Relaxed point defects in La2AgIn8 (P4/mmm)

Each is one defect in a periodic cell, named by the atoms that it adds and removes. Nearby atoms may have rearranged, and its site needn't be the most stable one. Unless it was free, the lattice is the bulk crystal's, which may come from another functional.

One Ag vacancy (Ag4In40La10), relaxed in r2SCAN:
54
Lattice="-4.8367 0 -12.3603 14.5102 -4.8367 12.3603 -19.3469 -4.8367 -12.3603" pbc="T T T"
La -19.348 -4.837 -20.887
In -16.917 -4.825 -18.556
La -19.347 -4.835 -16.24
La -14.521 -4.837 -16.182
In -12.098 -2.427 -16.11
In -14.517 -7.257 -13.902
In -12.096 -4.86 -13.903
In -9.67 -2.413 -13.902
In -17.093 -4.857 -13.826
Ag -9.668 -4.872 -12.361
Ag -14.547 -4.836 -12.365
In -9.645 -7.399 -10.888
In -17.047 -4.843 -10.866
In -4.83 -2.28 -10.885
In -12.08 -4.843 -10.817
In -7.248 -4.838 -10.808
In -9.661 -2.42 -10.824
In -12.073 -7.254 -8.596
In -7.251 -7.26 -8.582
In -7.246 -2.414 -8.584
In -2.419 -2.418 -8.588
La -9.662 -4.839 -8.537
La -4.838 -4.828 -8.537
In -9.674 -7.237 -6.169
In -4.833 -7.239 -6.195
In -7.255 -4.826 -6.176
In -2.418 -4.847 -6.185
In -9.673 -2.418 -6.18
In -4.841 -2.434 -6.165
In 0.001 -2.436 -6.191
In -2.418 0 -6.18
In -7.255 -7.255 -3.773
In -2.428 -7.26 -3.777
La -4.836 -4.846 -3.823
La -0.011 -4.834 -3.824
In -2.422 -2.413 -3.778
In 2.399 -2.419 -3.764
In -2.425 -4.836 -1.552
In -4.843 -7.394 -1.475
In -0.012 -7.254 -1.537
In 2.406 -4.83 -1.543
In 7.373 -4.83 -1.494
In -0.029 -2.275 -1.473
Ag -0.005 -4.802 0
Ag 4.874 -4.837 0.004
In -0.003 -7.26 1.541
In 2.422 -4.813 1.543
In 7.42 -4.816 1.466
In 4.843 -2.417 1.542
In 2.424 -7.247 3.749
La 4.848 -4.837 3.822
La 9.674 -4.838 3.879
In 7.243 -4.848 6.196
La 9.675 -4.836 8.527

One In vacancy (Ag5In39La10), relaxed in r2SCAN:
54
Lattice="-4.8367 0 -12.3603 14.5102 -4.8367 12.3603 -19.3469 -4.8367 -12.3603" pbc="T T T"
La -19.339 -4.836 -20.883
In -16.931 -4.823 -18.527
La -19.343 -4.831 -16.169
La -14.516 -4.838 -16.181
In -12.093 -2.426 -16.145
In -14.532 -7.246 -13.888
In -12.087 -4.872 -13.883
In -16.941 -4.808 -13.87
In -9.67 -2.404 -13.893
Ag -14.502 -4.835 -12.317
Ag -9.668 -4.812 -12.334
Ag -4.838 -0.017 -12.325
In -12.032 -4.973 -10.793
In -7.285 -4.977 -10.79
In -16.962 -4.699 -10.794
In -9.625 -2.419 -10.803
In -4.877 -2.422 -10.798
In -7.25 -2.415 -8.609
In -2.443 -2.402 -8.59
In -12.069 -7.254 -8.545
In -7.261 -7.257 -8.537
La -9.664 -4.844 -8.514
La -4.83 -4.839 -8.521
In -9.662 -7.252 -6.187
In -4.876 -7.258 -6.18
In -7.249 -4.82 -6.172
In -2.418 -4.836 -6.179
In -9.651 -2.415 -6.169
In -4.856 -2.423 -6.18
In 0.035 -2.415 -6.184
In -2.409 -0.009 -6.166
In -2.44 -7.258 -3.777
In -7.24 -7.247 -3.767
La -4.83 -4.833 -3.818
La -0.011 -4.84 -3.816
In -2.422 -2.414 -3.797
In 2.405 -2.415 -3.765
In 0.001 -7.265 -1.529
In -2.436 -4.862 -1.519
In 2.416 -4.848 -1.532
In 7.26 -4.81 -1.519
In -0.021 -2.418 -1.532
In -4.836 -7.251 -1.394
Ag -0.014 -4.848 0.023
Ag 4.851 -4.82 0.03
In 0.094 -7.265 1.568
In 2.42 -4.83 1.557
In 7.299 -4.678 1.566
In 4.757 -2.405 1.576
In 2.448 -7.273 3.755
La 4.832 -4.835 3.834
La 9.668 -4.827 3.843
In 7.251 -4.857 6.184
La 9.678 -4.835 8.534

One interstitial H atom (Ag4HIn32La8), relaxed in r2SCAN with the lattice free:
45
Lattice="9.7627 -0.0001 0 -4.8814 4.8814 12.2094 -19.5254 0.0002 24.4187" pbc="T T T"
In 2.445 0.025 1.507
In 7.326 0.005 1.515
La 0.002 0.003 3.757
In -0.197 2.298 6.095
In 4.899 2.434 6.095
La 0.002 0.003 8.432
In -2.454 2.439 8.472
In 2.454 2.424 8.462
In -7.318 0.025 10.682
In -2.437 0.006 10.675
In -4.91 2.433 10.682
In 0.024 2.443 10.668
Ag -4.873 4.87 12.199
Ag 0.005 4.872 12.202
In -4.861 2.417 13.742
In -0.009 2.433 13.724
In -7.314 2.43 15.906
In -2.442 2.451 15.927
La -0.001 4.878 15.991
In -7.38 0.064 18.304
In -12.065 0.194 18.304
In -9.672 2.46 18.304
In -4.949 2.495 18.304
In -7.345 4.787 18.304
In -2.438 4.86 18.304
La -9.763 4.878 20.617
In -7.314 2.43 20.703
In -12.205 2.451 20.681
In -14.624 2.417 22.866
In -9.772 2.433 22.884
Ag -14.636 4.87 24.409
Ag -9.757 4.873 24.406
In -14.673 2.433 25.926
In -9.739 2.443 25.94
In -7.328 4.854 25.94
In -12.183 4.858 25.951
In -17.071 2.424 28.146
In -12.217 2.439 28.137
La -14.651 4.876 28.176
La -9.735 4.85 28.283
H -18.863 4.215 30.513
La -19.498 4.85 32.744
La -14.651 4.876 32.851
In -21.946 4.858 35.076
In -17.09 4.854 35.087

One interstitial N atom (Ag6In48La12N), relaxed in r2SCAN with the lattice free:
67
Lattice="0 -14.6217 0 -9.7106 -14.6217 0.0097 -14.5538 -14.6217 -12.2665" pbc="T T T"
Ag -14.565 -19.502 -12.256
Ag -19.421 -34.124 -12.25
Ag -19.453 -29.25 -12.241
Ag -19.453 -24.376 -12.241
In -21.872 -38.987 -10.714
In -19.435 -36.557 -10.707
In -21.849 -34.124 -10.704
In -19.435 -31.691 -10.707
In -21.872 -29.261 -10.714
In -17.021 -29.257 -10.716
In -19.419 -26.813 -10.688
In -14.647 -26.813 -10.712
In -17.021 -24.369 -10.716
In -14.573 -21.935 -10.737
In -17.001 -19.502 -10.715
In -14.573 -17.069 -10.737
In -12.172 -26.813 -8.561
La -19.422 -34.124 -8.457
In -17.006 -31.69 -8.506
La -14.584 -29.268 -8.463
In -16.989 -26.813 -8.522
La -14.584 -24.358 -8.463
In -17.006 -21.936 -8.506
In -12.143 -21.935 -8.499
La -14.572 -19.502 -8.459
In -12.143 -17.07 -8.499
La -19.431 -29.247 -8.425
La -19.431 -24.38 -8.425
In -14.485 -26.813 -6.166
In -9.695 -12.191 -6.157
In -14.558 -31.701 -6.121
In -12.156 -24.34 -6.144
In -14.558 -21.925 -6.121
In -9.705 -21.929 -6.127
In -12.132 -19.502 -6.116
In -7.289 -19.502 -6.127
In -9.706 -17.075 -6.127
In -12.156 -14.664 -6.144
In -7.277 -14.622 -6.121
In -7.277 -9.761 -6.121
N -10 -26.813 -3.767
La -9.742 -24.419 -3.797
La -9.704 -19.502 -3.79
La -4.86 -19.502 -3.795
La -4.83 -14.656 -3.8
La -9.742 -14.586 -3.797
In -7.091 -12.191 -3.768
La -4.83 -9.727 -3.8
In -12.246 -26.813 -3.713
In -12.127 -21.917 -3.739
In -7.276 -21.935 -3.743
In -12.127 -17.087 -3.739
In -7.276 -17.069 -3.743
In -9.309 -26.813 -1.471
In -7.295 -24.332 -1.539
In -9.708 -21.935 -1.53
In -7.289 -19.502 -1.523
In -9.708 -17.07 -1.53
In -4.824 -17.074 -1.521
In -7.295 -14.673 -1.539
In -2.461 -14.646 -1.521
In -4.882 -12.191 -1.482
In -2.461 -9.737 -1.521
In -4.824 -7.309 -1.521
In -2.431 -4.881 -1.533
Ag -0.053 -14.623 -0.018
Ag -0.053 -9.759 -0.018

One interstitial Mg atom (Ag6In48La12Mg), relaxed in r2SCAN with the lattice free:
67
Lattice="0 14.6302 0 -9.7655 -14.6302 0 -14.6482 -14.6302 12.2871" pbc="T T T"
Ag -9.756 -9.739 0.001
Ag -9.756 -4.883 0.001
Ag -4.874 -4.883 0.001
Ag -9.756 -0.028 0.001
Ag -4.874 -0.028 0.001
Ag -4.874 4.892 0.001
In -9.834 -12.199 1.487
In -7.315 -9.627 1.483
In -7.315 -4.883 1.543
In -7.315 -0.14 1.483
In -4.796 2.432 1.487
In -2.432 9.747 1.52
In -9.754 -7.332 1.555
In -9.754 -2.435 1.555
In -4.876 -2.435 1.555
In -2.432 -0.01 1.589
In -2.432 4.873 1.589
In -4.876 7.299 1.555
In -7.315 2.432 3.195
In -12.198 -12.199 3.645
In -7.315 -7.258 3.719
In -7.315 -2.509 3.719
La -9.694 -9.795 3.842
In -12.198 -7.367 3.759
La -9.795 -4.883 3.784
La -4.835 -4.883 3.784
In -12.198 -2.4 3.759
La -9.694 0.028 3.842
La -4.936 0.028 3.842
La -4.936 4.836 3.842
In -17.08 -19.514 6.145
In -14.609 -17.128 6.145
In -17.08 -15.177 6.145
Mg -17.08 -12.199 6.145
In -14.051 -12.199 6.145
In -12.198 -9.568 6.145
In -17.08 -9.22 6.145
In -14.609 -7.269 6.145
In -9.786 -7.269 6.145
In -12.198 -4.883 6.145
In -9.786 -2.498 6.145
In -12.198 -0.199 6.145
In -10.345 2.432 6.145
La -19.459 -14.602 8.447
La -14.702 -14.602 8.447
La -19.459 -9.795 8.447
La -14.702 -9.795 8.447
La -19.56 -19.514 8.506
In -12.198 -7.367 8.531
La -14.601 -4.883 8.506
In -12.198 -2.4 8.531
In -17.08 -17.139 8.57
In -12.198 -12.199 8.644
In -17.08 -7.258 8.57
In -17.08 -12.199 9.095
In -21.963 -24.387 10.701
In -19.519 -21.962 10.734
In -19.519 -17.065 10.734
In -21.963 -14.64 10.701
In -14.642 -7.332 10.734
In -17.08 -4.883 10.746
In -14.642 -2.435 10.734
In -21.963 -19.514 10.769
In -17.08 -14.77 10.807
In -19.6 -12.199 10.802
In -14.561 -12.199 10.802
In -17.08 -9.627 10.807

One interstitial C atom (Ag6CIn48La12), relaxed in r2SCAN with the lattice free:
67
Lattice="0 14.6613 0 -9.6708 -14.6613 0 -14.5062 -14.6613 12.2984" pbc="T T T"
Ag -9.681 -4.894 0.011
In -9.681 -12.224 1.537
In -7.259 -9.784 1.524
In -9.681 -7.327 1.522
In -7.257 -4.894 1.541
In -9.681 -2.46 1.522
In -4.845 -2.453 1.525
In -7.259 -0.004 1.524
In -2.432 -0.004 1.524
In -2.432 4.878 1.524
In -4.845 7.326 1.525
In -2.433 9.767 1.541
In -4.845 2.437 1.56
In -12.083 -12.224 3.74
In -12.104 -7.335 3.741
In -7.258 -7.335 3.741
In -12.104 -2.453 3.741
In -7.258 -2.453 3.741
In -7.279 2.437 3.74
La -9.681 -9.763 3.775
La -9.681 -4.894 3.805
La -4.845 -4.894 3.781
La -9.681 -0.024 3.775
La -4.845 -0.008 3.816
La -4.845 4.881 3.816
In -14.516 -17.146 6.105
In -14.516 -12.224 6.111
In -12.083 -9.729 6.118
In -14.516 -7.303 6.105
In -9.681 -7.337 6.143
In -12.103 -4.894 6.148
In -7.259 -4.894 6.148
In -9.681 -2.451 6.143
In -12.083 -0.059 6.118
In -7.278 -0.059 6.118
In -9.681 2.437 6.067
In -7.278 4.933 6.118
La -19.352 -19.555 8.483
In -16.957 -17.137 8.542
La -14.516 -14.737 8.451
La -19.352 -14.635 8.465
In -16.93 -12.224 8.493
C -14.516 -12.224 8.466
In -12.102 -12.224 8.493
La -19.352 -9.814 8.465
La -14.516 -9.712 8.451
In -16.957 -7.312 8.542
In -12.075 -7.312 8.542
La -14.516 -4.894 8.482
In -12.075 -2.475 8.542
In -21.765 -24.434 10.733
In -19.352 -22.001 10.74
In -21.771 -19.555 10.748
In -19.352 -17.109 10.74
In -21.765 -14.676 10.733
In -16.938 -14.676 10.733
In -16.938 -9.773 10.733
In -16.933 -4.894 10.748
In -19.352 -12.224 10.787
In -14.516 -12.224 10.788
In -14.516 -7.316 10.759
In -14.516 -2.471 10.759
Ag -19.352 -19.555 12.286
Ag -19.352 -14.666 12.291
Ag -14.516 -14.678 12.26
Ag -19.352 -9.783 12.291
Ag -14.516 -9.771 12.26

One interstitial F atom (Ag6FIn48La12), relaxed in r2SCAN with the lattice free:
67
Lattice="0.0003 14.6665 0 -9.8285 -14.6666 0 -14.7426 -14.6666 12.2078" pbc="T T T"
Ag -4.989 -4.891 0.002
Ag -4.989 -0.028 0.014
Ag -4.989 4.886 0.037
In -9.903 -12.232 1.455
In -7.47 -9.684 1.519
In -9.904 -7.381 1.545
In -7.451 -4.916 1.508
In -9.903 -2.433 1.53
In -7.432 -0.104 1.536
In -2.546 -0.104 1.535
In -4.989 2.416 1.493
In -2.508 4.984 1.519
In -4.989 7.316 1.534
In -2.527 9.749 1.508
In -4.989 -2.408 1.583
In -12.363 -12.217 3.261
In -7.443 2.449 3.263
In -12.375 -2.485 3.634
In -7.432 -2.484 3.636
In -12.35 -7.341 3.702
In -7.456 -7.342 3.702
La -9.903 -4.926 3.739
La -4.989 -4.923 3.742
La -9.904 0.042 3.821
La -4.989 4.872 3.796
La -9.903 -9.869 3.85
La -4.988 0.156 4.056
In -14.818 -17.237 6.101
F -14.812 -13.298 6.101
In -11.425 -12.29 6.101
In -12.381 -9.362 6.101
In -14.818 -7.292 6.101
In -9.903 -7.309 6.101
In -12.348 -4.924 6.101
In -7.459 -4.924 6.101
In -9.901 -2.599 6.101
In -12.248 -0.668 6.101
In -7.557 -0.665 6.101
In -8.388 2.376 6.101
In -7.425 5.302 6.101
La -14.817 -14.511 8.145
La -19.732 -14.624 8.381
La -19.732 -9.869 8.351
La -14.817 -9.794 8.406
La -19.732 -19.593 8.462
In -17.285 -7.342 8.499
In -12.35 -7.341 8.499
La -14.818 -4.923 8.459
In -17.26 -17.151 8.566
In -12.375 -2.485 8.567
In -17.272 -12.217 8.938
In -12.363 -12.217 8.94
In -14.818 -2.408 10.619
In -22.165 -24.349 10.682
In -19.732 -22.048 10.657
In -22.184 -19.584 10.693
In -19.731 -17.1 10.671
In -22.203 -14.771 10.666
In -17.261 -14.771 10.665
In -14.818 -12.25 10.708
In -19.731 -12.232 10.746
In -17.299 -9.684 10.682
In -14.817 -7.35 10.667
In -17.279 -4.916 10.693
Ag -14.818 -14.694 12.187
Ag -14.817 -9.78 12.164
Ag -14.818 -4.891 12.2
